Relaxed structures from a DFT study of an O vacancy near the interface of Al2O3 on Al0.25Ga0.75N(0001)

They can include metastable forms and reference structures, such as a clean host or a free molecule. Learned potentials proposed many of the starting structures, and made any amorphous part.

A periodic cell (Al142Ga112H8N150O157), relaxed in HSE06:
569
Lattice="11.037 11.47 0 -11.92 11.47 0 -0.3357 -0.4538 23.5157" pbc="T T T"
N -8.422 12.372 0.021
N 3.039 12.36 0.02
N 5.117 14.656 0.047
N 2.543 4.008 0.126
N -0.528 4.8 0.122
N -3.643 5.498 0.073
N 0.797 10.095 0.068
N -6.312 14.681 0.074
N 2.05 15.481 0.115
N -1.055 16.29 0.114
N 0.363 21.571 0.082
N 0.356 1.691 0.211
N 4.772 6.285 0.229
N -4.564 8.598 0.189
N -0.107 13.167 0.205
N -3.23 13.915 0.162
N 8.274 13.873 0.164
N 4.258 17.764 0.206
N 1.756 7.083 0.286
N -1.44 7.852 0.33
N 6.916 8.588 0.262
N -7.54 9.334 0.254
N 3.951 9.331 0.26
N -2.375 10.941 0.328
N 9.113 10.926 0.343
N -5.39 11.643 0.323
N 6.087 11.635 0.333
N 1.28 18.557 0.289
N -1.871 19.319 0.385
Al -6.739 12.947 0.737
Al 4.723 12.932 0.731
Ga -9.737 13.658 0.73
Ga 1.727 13.656 0.721
Ga 6.894 15.193 0.69
Ga -1.008 3.011 0.757
Ga 1.225 5.259 0.807
Ga -1.913 6.005 0.809
Ga -4.95 6.767 0.78
Ga -8.912 10.636 0.764
Ga 2.565 10.624 0.76
Ga -0.529 11.347 0.807
Ga -1.466 14.491 0.758
Ga -4.572 15.249 0.768
Ga -7.59 15.942 0.787
Ga 3.852 15.94 0.763
Ga 0.734 16.74 0.797
Ga -2.434 17.501 0.843
Al 3.033 19.047 0.848
Ga -0.967 22.815 0.816
Al 3.513 7.574 0.853
Ga 0.36 8.353 0.853
Ga -2.818 9.103 0.897
Ga 8.668 9.099 0.921
Al -5.822 9.842 0.86
Al 5.66 9.838 0.888
Al -3.65 12.207 0.886
Al 7.837 12.19 0.889
Ga -5.323 18.223 0.852
Ga -0.086 19.834 0.878
N -0.971 2.977 2.711
N 4.309 4.497 2.746
N -4.965 6.803 2.736
N 3.398 7.563 2.741
N -5.826 9.897 2.748
N -8.93 10.678 2.726
N 2.544 10.672 2.723
N -6.753 12.873 2.682
N 4.719 12.871 2.677
N -9.771 13.646 2.706
N 1.701 13.644 2.699
N -1.416 14.446 2.711
N -4.527 15.205 2.743
N 6.945 15.202 2.69
N 3.859 15.966 2.725
N 2.948 19.035 2.736
N 1.234 5.307 2.761
N -1.875 6.019 2.764
N 6.516 6.807 2.8
N 0.389 8.31 2.794
N -2.761 9.096 2.814
N 8.72 9.102 2.842
N 5.647 9.902 2.773
N -0.538 11.375 2.75
N 10.944 11.379 2.761
N -3.685 12.163 2.763
N 7.792 12.16 2.769
N 0.778 16.778 2.754
N -2.321 17.492 2.803
N -0.048 19.788 2.818
Ga -7.618 9.371 3.347
Al -5.424 11.657 3.341
Al 6.052 11.663 3.347
Al -8.483 12.407 3.34
Al 2.992 12.406 3.336
Ga -6.297 14.667 3.342
Ga 5.184 14.671 3.318
Ga 2.093 15.452 3.339
Ga 4.302 17.757 3.349
Ga 0.359 1.705 3.358
Ga 2.541 3.981 3.351
Ga -0.536 4.753 3.381
Ga -3.656 5.508 3.356
Ga 4.741 6.288 3.377
Al 1.678 7.049 3.376
Ga -1.416 7.811 3.38
Ga -4.533 8.582 3.403
Ga 6.948 8.598 3.428
Ga 3.859 9.372 3.357
Ga 0.802 10.12 3.396
Ga -2.322 10.893 3.391
Ga 9.159 10.901 3.403
Ga -0.084 13.172 3.353
Ga -3.186 13.945 3.374
Ga 8.284 13.953 3.355
Ga -0.981 16.222 3.391
Ga -4.093 16.984 3.406
Al 1.233 18.518 3.379
Ga -1.854 19.291 3.398
Ga 0.365 21.597 3.405
N -5.402 11.651 5.242
N 6.075 11.656 5.248
N 0.308 1.728 5.316
N -2.701 2.482 5.316
N 2.538 3.98 5.303
N -0.556 4.711 5.341
N -3.672 5.547 5.311
N -6.688 6.317 5.308
N 4.786 6.318 5.33
N 1.661 7.039 5.276
N -1.448 7.841 5.332
N -7.642 9.39 5.299
N 3.833 9.391 5.308
N 0.82 10.13 5.343
N -2.31 10.841 5.344
N -8.519 12.372 5.258
N 2.958 12.37 5.255
N -0.134 13.194 5.312
N -3.139 13.946 5.328
N -6.282 14.687 5.296
N 5.197 14.689 5.278
N 2.097 15.449 5.294
N -0.996 16.178 5.349
N -4.112 17.018 5.348
N 1.221 18.506 5.278
N -1.887 19.314 5.349
N -4.494 8.564 5.354
N 6.984 8.572 5.377
N -10.656 10.134 5.35
N 9.169 10.847 5.356
Ga 2.091 2.196 5.946
Al -0.979 2.963 5.946
Ga -4.069 3.737 5.916
Ga 4.312 4.51 5.9
Ga -1.879 6.029 5.92
Al -4.952 6.808 5.907
Al 6.524 6.814 5.923
Ga -8.051 7.584 5.913
Ga 3.421 7.587 5.924
Ga 0.343 8.33 5.936
Al -2.747 9.087 5.929
Al 8.732 9.094 5.94
Ga -5.85 9.869 5.911
Ga 5.626 9.877 5.921
Al -8.93 10.635 5.924
Al 2.545 10.636 5.926
Ga -3.637 12.148 5.928
Ga 7.84 12.157 5.929
Ga -6.748 12.899 5.904
Ga 4.728 12.905 5.901
Ga 1.651 13.665 5.942
Ga -4.509 15.204 5.929
Ga 3.873 15.979 5.887
Ga -2.314 17.502 5.932
Ga -0.094 19.802 5.938
Ga -0.092 -0.075 5.965
Ga 1.217 5.258 5.951
Ga -0.535 11.391 5.961
Al -1.416 14.43 5.952
Ga 0.78 16.725 5.952
N 4.266 4.498 7.838
N -4.946 6.808 7.796
N 6.53 6.813 7.808
N -2.726 9.1 7.826
N 8.752 9.104 7.835
N -8.912 10.608 7.824
N 2.564 10.611 7.827
N 3.828 15.968 7.829
N -0.058 -0.047 7.922
N 2.056 2.23 7.924
N -0.982 2.909 7.858
N -4.043 3.704 7.87
N 1.248 5.229 7.928
N -1.862 6.014 7.863
N -8.044 7.624 7.866
N 3.428 7.627 7.875
N 0.346 8.318 7.886
N -5.893 9.877 7.859
N 5.582 9.883 7.867
N -0.5 11.42 7.919
N -3.635 12.175 7.885
N 7.841 12.181 7.888
N -6.761 12.915 7.854
N 4.716 12.919 7.853
N 1.617 13.699 7.92
N -1.418 14.376 7.86
N -4.483 15.171 7.878
N 0.812 16.698 7.927
N -2.3 17.485 7.871
N -0.091 19.788 7.886
Ga -6.72 6.299 8.412
Ga 4.755 6.303 8.416
Ga -4.517 8.619 8.436
Ga 6.959 8.625 8.441
Ga -6.296 14.706 8.435
Ga 5.185 14.708 8.439
Al 0.327 1.693 8.541
Al -2.732 2.454 8.46
Al 2.568 3.972 8.479
Ga -0.574 4.721 8.505
Ga -3.639 5.525 8.467
Ga 1.676 7.055 8.509
Ga -1.422 7.795 8.504
Al -7.621 9.379 8.464
Al 3.854 9.383 8.471
Ga -10.67 10.097 8.533
Ga 0.808 10.096 8.535
Ga -2.283 10.886 8.5
Ga 9.194 10.892 8.502
Ga -5.418 11.661 8.498
Ga 6.058 11.667 8.504
Ga -8.528 12.392 8.504
Ga 2.954 12.394 8.51
Al -0.109 13.159 8.54
Al -3.169 13.919 8.455
Al 2.133 15.44 8.476
Ga -1.01 16.191 8.504
Ga -4.079 16.998 8.465
Ga 1.24 18.526 8.503
Ga -1.86 19.269 8.504
N -2.702 2.474 10.344
N -6.707 6.277 10.333
N 4.768 6.28 10.335
N -3.138 13.942 10.335
N 2.65 3.98 10.39
N -3.666 5.537 10.416
N -4.538 8.698 10.371
N 6.938 8.703 10.375
N -7.622 9.413 10.361
N 3.854 9.416 10.367
N -2.262 10.883 10.448
N 9.216 10.888 10.449
N -6.319 14.739 10.369
N 5.164 14.74 10.376
N 2.216 15.448 10.385
N -4.109 17.01 10.412
N -1.855 19.233 10.45
N 0.301 1.683 10.492
N -0.603 4.7 10.477
N 1.693 7.028 10.483
N -1.416 7.76 10.452
N -10.629 10.044 10.498
N 0.852 10.043 10.502
N -5.454 11.674 10.46
N 6.022 11.679 10.466
N -8.555 12.36 10.471
N 2.928 12.362 10.48
N -0.132 13.149 10.49
N -1.039 16.17 10.474
N 1.257 18.5 10.476
Ga -4.074 3.717 10.92
Ga 1.233 5.199 10.892
Ga -4.514 15.188 10.898
Ga 0.8 16.671 10.881
Al -1.022 2.934 11.043
Al 4.383 4.562 10.978
Ga -4.973 6.866 10.957
Ga 6.504 6.869 10.955
Ga -7.979 7.597 10.967
Ga 3.495 7.6 10.968
Ga -2.73 9.107 11
Ga 8.749 9.11 10.996
Al -5.883 9.906 10.984
Al 5.594 9.912 10.99
Ga -3.635 12.163 11.047
Ga -6.796 12.978 11.008
Ga 4.684 12.984 11.028
Al -1.455 14.402 11.031
Al 3.944 16.03 10.985
Ga 2.081 2.228 11.056
Ga 0.34 8.255 11.145
Al -8.925 10.599 11.1
Al 2.554 10.602 11.11
Ga 7.842 12.162 11.058
Ga 1.647 13.701 11.065
Ga -0.098 19.725 11.14
Ga -1.94 6.011 11.171
Ga -11.978 11.286 11.182
Ga -0.498 11.285 11.183
Ga -2.379 17.483 11.16
H -3.591 12.209 12.588
H 7.882 12.196 12.598
O 1.156 4.983 12.722
O -4.869 7.345 12.722
O 6.603 7.352 12.719
O -6.143 9.9 12.724
O 5.329 9.914 12.73
O -4.588 14.822 12.721
O -7.178 16.229 12.743
O 0.743 16.459 12.708
O -7.59 7.474 12.769
O 3.88 7.484 12.77
O -2.402 8.955 12.822
O -7.184 13.47 12.823
O 6.896 14.834 12.754
O 4.3 16.222 12.752
O -2.845 20.43 12.816
O -1.073 2.974 12.87
O -8.887 10.777 12.894
O 2.591 10.783 12.906
O 4.302 13.482 12.851
O -1.504 14.434 12.853
O 1.868 2.412 12.98
O -2.47 6.109 13.008
O 0.239 7.867 13.047
O -0.238 10.72 12.99
O 1.443 13.896 12.986
O -2.911 17.589 12.99
O -0.194 19.338 13.039
O -0.68 22.193 12.988
Al -3.757 19.118 13.547
Al -3.313 7.643 13.557
Al -6.233 14.832 13.593
Al 5.254 14.844 13.633
Al 0.513 3.554 13.667
Al -6.146 8.288 13.691
Al 5.326 8.3 13.69
Al -3.164 14.291 13.712
Al 0.074 15.038 13.656
Al -2.72 2.845 13.754
Al 4.002 6.043 13.787
Al 0.839 6.365 13.786
Al -7.317 10.722 13.825
Al 4.164 10.743 13.842
Al 3.564 17.505 13.792
Al 0.413 17.837 13.773
Al -0.896 9.185 13.946
Al -1.34 20.652 13.943
Al -8.598 13.596 13.953
Al 2.887 13.624 13.985
Al -10.338 11.141 14.184
Al 1.149 11.138 14.186
O -0.363 5.355 14.603
O 2.418 6.166 14.645
O -3.212 12.735 14.619
O 8.26 12.746 14.63
O -0.79 16.795 14.56
O 1.983 17.635 14.644
O 6.976 8.565 14.743
Al -2.143 5.702 14.798
O -4.502 8.555 14.753
O -6.367 11.853 14.804
O 5.121 11.865 14.827
O -7.789 14.967 14.801
Al -2.571 17.167 14.764
O -6.364 6.774 14.911
O 5.113 6.781 14.904
O -7.229 9.297 14.862
O 4.249 9.308 14.868
O 3.718 14.987 14.851
O -1.88 7.597 14.992
O -8.809 12.128 14.973
O 2.681 12.141 14.989
O -5.225 14.348 15.036
O -2.907 15.422 14.989
O -2.294 19.07 14.964
O 0.453 0.789 15.077
O -2.449 3.952 15.054
O 0.753 9.636 15.126
O -1.988 10.187 15.116
O 9.487 10.192 15.111
O 0.021 12.259 15.064
O 6.26 14.375 15.091
O 0.315 21.107 15.116
Al -1.731 11.908 15.251
Al 9.737 11.912 15.266
O 0.841 3.348 15.402
Al -4.865 12.537 15.419
Al 6.618 12.55 15.448
O 0.417 14.809 15.392
O -3.951 5.846 15.54
O -4.386 17.322 15.511
Al -3.458 9.534 15.837
Al 8.016 9.542 15.832
Al -4.961 7.235 16.009
Al 6.524 7.238 15.994
Al -4.419 15.589 16.107
Al -3.971 4.133 16.19
Al -0.117 4.741 16.334
Al -7.395 12.206 16.337
Al -0.529 16.198 16.299
Al 2.36 6.346 16.416
O -4.203 11 16.399
O 7.288 11.005 16.415
Al 4.09 12.216 16.364
Al 1.929 17.817 16.413
Al -7.621 15.303 16.526
Al 0.553 1.93 16.561
Al -7.442 9.023 16.552
Al 4.039 9.025 16.557
Al 0.125 13.391 16.556
Al 3.916 15.32 16.594
O -8.957 8.098 16.73
O 2.523 8.095 16.733
O -2.148 17.153 16.746
O -1.159 1.286 16.785
O -1.727 5.687 16.827
Al 0.992 9.099 16.777
O -1.587 12.741 16.774
O 0.305 17.616 16.83
Al 0.556 20.579 16.768
O 0.744 6.145 16.869
Al -1.83 7.467 16.916
Al -2.249 18.944 16.875
O -3.487 8.17 16.982
O -5.764 12.797 17.018
O 5.726 12.794 17.049
O -3.913 19.632 16.953
O -8.118 13.712 17.104
O 3.382 13.725 17.143
O -6.026 15.853 17.106
O -6.166 7.94 17.223
O 5.321 7.941 17.213
O 5.492 15.878 17.24
O 3.255 5.088 17.272
O -0.671 8.774 17.309
O -7.525 10.653 17.294
O 3.964 10.653 17.308
O 2.823 16.571 17.291
O -1.11 20.262 17.287
O -0.636 14.887 17.546
O -0.196 3.412 17.563
O -3.411 15.148 17.579
O -2.98 3.698 17.674
Al -4.758 11.747 17.919
Al 6.734 11.738 17.943
Al -2.305 13.839 17.929
Al -1.861 2.379 17.964
O -10.402 12.804 18.014
O 1.077 12.792 18.002
O -9.915 9.806 18.36
O 1.564 9.796 18.367
Al -2.808 16.711 18.431
Al -2.399 5.24 18.566
O -3.433 12.568 18.633
O 8.055 12.567 18.657
Al -8.692 13.687 18.775
Al 2.812 13.699 18.819
O -2.184 18.553 18.795
O -1.752 7.11 18.869
Al -6.422 7.583 18.947
Al 5.08 7.585 18.939
Al -6.096 15.998 18.878
Al -1.197 9.212 18.983
Al -1.645 20.689 18.959
O -5.582 10.7 19.08
O 5.91 10.698 19.108
Al -10.402 11.379 19.113
Al 1.081 11.378 19.106
Al 5.439 16.015 19.061
O 2.107 3.591 19.226
O -2.797 10.018 19.229
O 8.68 10.008 19.249
Al -7.402 10.564 19.212
Al 4.09 10.564 19.226
O -0.637 10.928 19.192
O 1.646 15.057 19.236
Al 2.472 16.688 19.247
O -1.08 22.4 19.178
Al 0.276 3.367 19.349
Al 2.933 5.214 19.255
O 4.657 5.908 19.256
O -7.75 8.727 19.265
O 3.745 8.723 19.267
Al -0.189 14.843 19.342
O -4.449 16.587 19.324
O 4.196 17.39 19.303
O 1.224 18.028 19.343
O 1.687 6.553 19.374
O -0.922 2.063 19.498
O -0.838 4.84 19.509
Al 1.948 8.361 19.536
O -8.526 11.995 19.471
O 2.955 11.99 19.478
O -1.378 13.535 19.47
O -7.141 14.671 19.484
O 4.329 14.667 19.539
O -1.326 16.307 19.489
Al 1.483 19.832 19.525
O -3.955 5.114 19.581
Al -2.085 11.865 19.57
Al 9.399 11.858 19.588
Al -0.187 6.572 19.703
Al -4.377 9.604 19.728
Al -0.649 18.046 19.698
O -4.998 8.015 19.813
O 6.5 7.998 19.8
Al 7.103 9.587 19.769
O -0.344 19.898 19.939
O 0.118 8.425 19.964
O -10.34 11.119 21.025
O 1.137 11.12 21.022
Al -4.326 16.543 21.101
O 0.56 3.547 21.229
O 3.108 5.026 21.183
O -7.508 10.523 21.188
O 3.976 10.525 21.196
O -5.251 13.398 21.201
O 6.259 13.485 21.235
O 0.054 15.018 21.226
O 2.586 16.512 21.175
O -9.453 8.58 21.344
O -2.655 12.011 21.297
O 8.831 11.981 21.308
O 2.051 8.587 21.353
O -8.491 13.677 21.435
O 2.937 13.676 21.433
Al -6.691 14.326 21.37
Al 4.763 14.329 21.425
O -3.078 15.247 21.443
O -6.057 16.109 21.448
O 5.337 16.153 21.425
O -2.549 3.764 21.487
Al -3.899 5.041 21.519
O -0.674 6.289 21.465
O 7.221 9.643 21.536
O -4.255 9.674 21.499
Al -8.737 11.846 21.549
O -1.065 17.762 21.464
O -3.473 6.842 21.611
O 4.828 7.542 21.611
O -6.671 7.557 21.602
O -1.466 9.201 21.628
Al 0.474 9.516 21.633
Al 2.734 11.843 21.55
Al 0.008 20.978 21.643
Al -0.891 4.466 21.72
Al 1.761 15.032 21.74
Al -1.394 15.965 21.703
O -1.89 20.642 21.664
Al 2.26 3.561 21.756
Al 6.661 7.919 21.806
Al -4.868 7.991 21.758
Al -3.647 13.509 21.775
Al 7.877 13.503 21.784
N -3.936 18.142 21.752
Al 4.537 5.794 21.874
Al -7.83 8.917 21.901
Al 3.682 8.909 21.905
Al 4.01 17.283 21.854
Al -1.862 7.462 22.018
Al -2.745 10.4 22.023
Al 8.742 10.363 22.038
Al -2.329 18.87 22.054
H 0.013 1.211 22.707
H -0.451 12.693 22.702
H 1.389 6.657 22.783
H 5.782 11.145 22.826
H -5.7 11.173 22.815
H 0.897 18.135 22.787
